Relaxed structures from a DFT study of the reaction Al(CH3)2Cl* → Al(CH3)2* + Cl* on Al-terminated θ-CuAl2(001) precovered with 6.8 CH3 per nm²

They can include metastable forms and reference structures, such as a clean host or a free molecule. Learned potentials proposed many of the starting structures, and made any amorphous part.

A slab (Al64C10Cu24H30), relaxed in rev-vdW-DF2 with the first 48 atoms held:
128
Lattice="12.0884 0 0 0 12.0884 0 0 0 25" pbc="T T F"
Al 3.979 0.957 6
Al 10.023 0.957 6
Al 0.957 2.065 6
Al 7.001 2.065 6
Al 5.088 3.979 6
Al 11.132 3.979 6
Al 2.065 5.088 6
Al 8.11 5.088 6
Al 3.979 7.001 6
Al 10.023 7.001 6
Al 0.957 8.11 6
Al 7.001 8.11 6
Al 5.088 10.023 6
Al 11.132 10.023 6
Al 2.065 11.132 6
Al 8.11 11.132 6
Cu 0 0 7.218
Cu 6.044 0 7.218
Cu 3.022 3.022 7.218
Cu 9.066 3.022 7.218
Cu 0 6.044 7.218
Cu 6.044 6.044 7.218
Cu 3.022 9.066 7.218
Cu 9.066 9.066 7.218
Al 2.065 0.957 8.435
Al 8.11 0.957 8.435
Al 5.088 2.065 8.435
Al 11.132 2.065 8.435
Al 0.957 3.979 8.435
Al 7.001 3.979 8.435
Al 3.979 5.088 8.435
Al 10.023 5.088 8.435
Al 2.065 7.001 8.435
Al 8.11 7.001 8.435
Al 5.088 8.11 8.435
Al 11.132 8.11 8.435
Al 0.957 10.023 8.435
Al 7.001 10.023 8.435
Al 3.979 11.132 8.435
Al 10.023 11.132 8.435
Cu 0 0 9.653
Cu 6.044 0 9.653
Cu 3.022 3.022 9.653
Cu 9.066 3.022 9.653
Cu 0 6.044 9.653
Cu 6.044 6.044 9.653
Cu 3.022 9.066 9.653
Cu 9.066 9.066 9.653
Al 8.173 5.144 10.748
Al 3.92 6.977 10.736
Al 9.965 0.896 10.825
Al 7.012 2.005 10.826
Al 5.109 3.919 10.782
Al 2.03 5.059 10.848
Al 0.985 8.06 10.83
Al 6.988 8.189 10.754
Al 11.144 10.012 10.767
Al 2.115 11.2 10.835
Al 0.944 2.072 10.856
Al 11.152 3.949 10.857
Al 10.109 7.076 10.923
Al 5.071 10.08 10.86
Al 4.03 1.006 10.988
Al 8.077 11.112 10.997
Cu 6.072 6.039 12.041
Cu 9.048 2.984 12.074
Cu 3.026 3.062 12.148
Cu 3.054 9.079 12.107
Cu 12.054 12.07 12.077
Cu 0.052 6.035 12.221
Cu 9.144 9.121 12.176
Cu 6.04 12.067 12.261
Al 5.263 8.14 12.936
Al 0.834 9.791 12.894
Al 6.894 3.941 12.961
Al 9.891 5.149 13.001
Al 3.936 5.356 12.956
Al 2.057 0.953 13.113
Al 11.095 2.016 13.117
Al 8.083 7.023 13.056
Al 7.715 1.379 13.485
Al 4.941 2.092 13.539
Al 10.504 10.75 13.543
Al 1.502 4.483 13.6
Al 2.014 7.28 13.584
Al 10.98 7.875 13.604
Al 7.229 10.005 13.554
Al 4.426 10.631 13.578
C 1.919 0.481 15.037
C 11.008 2.655 15.003
H 11.016 3.756 15.06
H 1.503 11.559 15.159
H 1.177 1.182 15.446
H 10.018 2.333 15.352
C 7.863 1.222 15.464
C 4.674 2.283 15.513
C 2.006 7.718 15.539
C 7.509 9.783 15.524
C 10.68 11.136 15.498
H 2.83 0.57 15.631
C 1.537 4.324 15.59
C 10.679 7.502 15.551
C 4.274 10.478 15.562
H 10.956 0.098 15.659
H 11.754 2.284 15.714
H 3.686 2.703 15.741
H 8.514 9.396 15.728
H 8.726 0.643 15.811
H 6.953 0.739 15.844
H 11.073 6.505 15.809
H 9.613 7.514 15.823
H 1.69 8.75 15.75
H 7.916 2.231 15.904
H 5.437 2.989 15.877
H 1.57 3.279 15.925
H 3.039 7.603 15.909
H 6.788 9.024 15.867
H 4.718 9.521 15.867
H 3.234 10.485 15.905
H 11.514 10.519 15.871
H 2.446 4.825 15.956
H 4.79 1.351 16.084
H 0.67 4.806 16.063
H 1.363 7.041 16.116
H 7.354 10.685 16.13
H 9.797 10.906 16.103
H 4.821 11.28 16.079
H 11.2 8.24 16.179
